Relaxed surfaces of Zn2MgO3 (Imm2)

Miller indices refer to the conventional cell with roughly a = 3.2 Å, b = 9.7 Å, c = 4.6 Å. A slab's termination, or an adsorbate's site, needn't be the most stable one. Unless it was free, the lattice is the bulk crystal's, which may come from another functional.

A (010) slab (3 Mg, 9 O and 6 Zn atoms), relaxed in r2SCAN:
18
Lattice="3.2306 0 0 0 4.5357 0 0 0 27.2025" pbc="T T F"
O 1.615 1.066 7.203
Zn 0 0.185 7.381
Mg 1.615 2.276 8.735
O 0 3.358 8.777
O 1.615 1.128 10.362
Zn 0 4.519 10.394
Zn 1.615 2.245 11.985
O 0 3.391 12.003
O 1.615 1.108 13.601
Mg 0 4.535 13.601
Zn 1.615 2.245 15.218
O 0 3.391 15.199
O 1.615 1.128 16.841
Zn 0 4.519 16.809
O 0 3.358 18.426
Mg 1.615 2.276 18.467
Zn 0 0.185 19.821
O 1.615 1.066 19.999

A (132) slab (7 Mg, 21 O and 14 Zn atoms), relaxed in r2SCAN with the first 18 atoms held:
42
Lattice="5.5759 0 0 -0.027 7.8943 0 0 0 23.9874" pbc="T T F"
Zn 0.006 0.021 10.382
O 1.868 0.674 10.394
Zn 1.856 2.652 10.382
O 3.715 3.315 10.376
Mg 3.698 5.274 10.395
O 5.549 5.936 10.383
Mg 2.789 0.02 12.003
O 4.64 0.683 11.991
Zn 4.646 2.662 11.99
O 0.932 3.315 12.002
Zn 0.92 5.293 11.991
O 2.78 5.956 11.985
Zn 0.011 0.04 13.599
O 1.871 0.702 13.593
Mg 1.853 2.661 13.611
O 3.704 3.324 13.6
Zn 3.71 5.303 13.599
O -0.004 5.956 13.61
O 1.798 0.685 7.181
O 3.692 3.293 7.215
O 5.514 5.967 7.166
Mg 0.057 7.827 7.29
Zn 2.031 2.505 7.416
Zn 3.887 5.123 7.385
Zn 2.773 0.003 8.728
Zn 0.911 5.292 8.714
O 4.633 0.673 8.753
Mg 4.651 2.623 8.778
O 0.899 3.319 8.777
O 2.767 5.929 8.775
Zn 2.778 0.035 15.249
O 4.635 0.716 15.225
Zn 4.667 2.68 15.227
O 0.937 3.353 15.212
O 2.758 5.964 15.215
Mg 0.921 5.313 15.263
Zn 2.058 2.53 16.582
Zn 3.904 5.169 16.585
Mg 0.076 0.004 16.713
O 1.812 0.714 16.811
O 3.711 3.337 16.82
O 5.514 6.036 16.77

A (100) slab (7 Mg, 21 O and 14 Zn atoms), relaxed in r2SCAN:
42
Lattice="4.5357 0 0 0 9.662 0 0 0 24.0118" pbc="T T F"
O 3.466 1.58 7.162
O 3.465 4.831 7.217
O 3.466 8.082 7.162
Mg 4.469 0 7.259
Zn 4.317 3.203 7.408
Zn 4.317 6.459 7.408
Zn 2.3 1.6 8.733
Mg 2.26 4.831 8.747
Zn 2.3 8.062 8.733
O 1.155 0 8.756
O 1.17 3.212 8.785
O 1.17 6.45 8.785
Mg 0.046 0 10.39
O 3.429 1.595 10.387
Zn 0.008 3.219 10.408
O 3.399 4.831 10.38
Zn 0.008 6.443 10.408
O 3.429 8.067 10.387
O 1.149 0 12.006
Zn 2.294 1.608 12.006
O 1.162 3.231 12.006
Mg 2.302 4.831 12.006
O 1.162 6.431 12.006
Zn 2.294 8.054 12.006
Mg 0.046 0 13.622
O 3.429 1.595 13.624
Zn 0.008 3.219 13.604
O 3.399 4.831 13.632
Zn 0.008 6.443 13.604
O 3.429 8.067 13.624
O 1.17 3.212 15.227
O 1.17 6.45 15.227
O 1.155 0 15.256
Zn 2.3 1.6 15.279
Mg 2.26 4.831 15.265
Zn 2.3 8.062 15.279
Zn 4.317 3.203 16.604
Zn 4.317 6.459 16.604
Mg 4.469 0 16.753
O 3.466 1.58 16.85
O 3.465 4.831 16.794
O 3.466 8.082 16.85
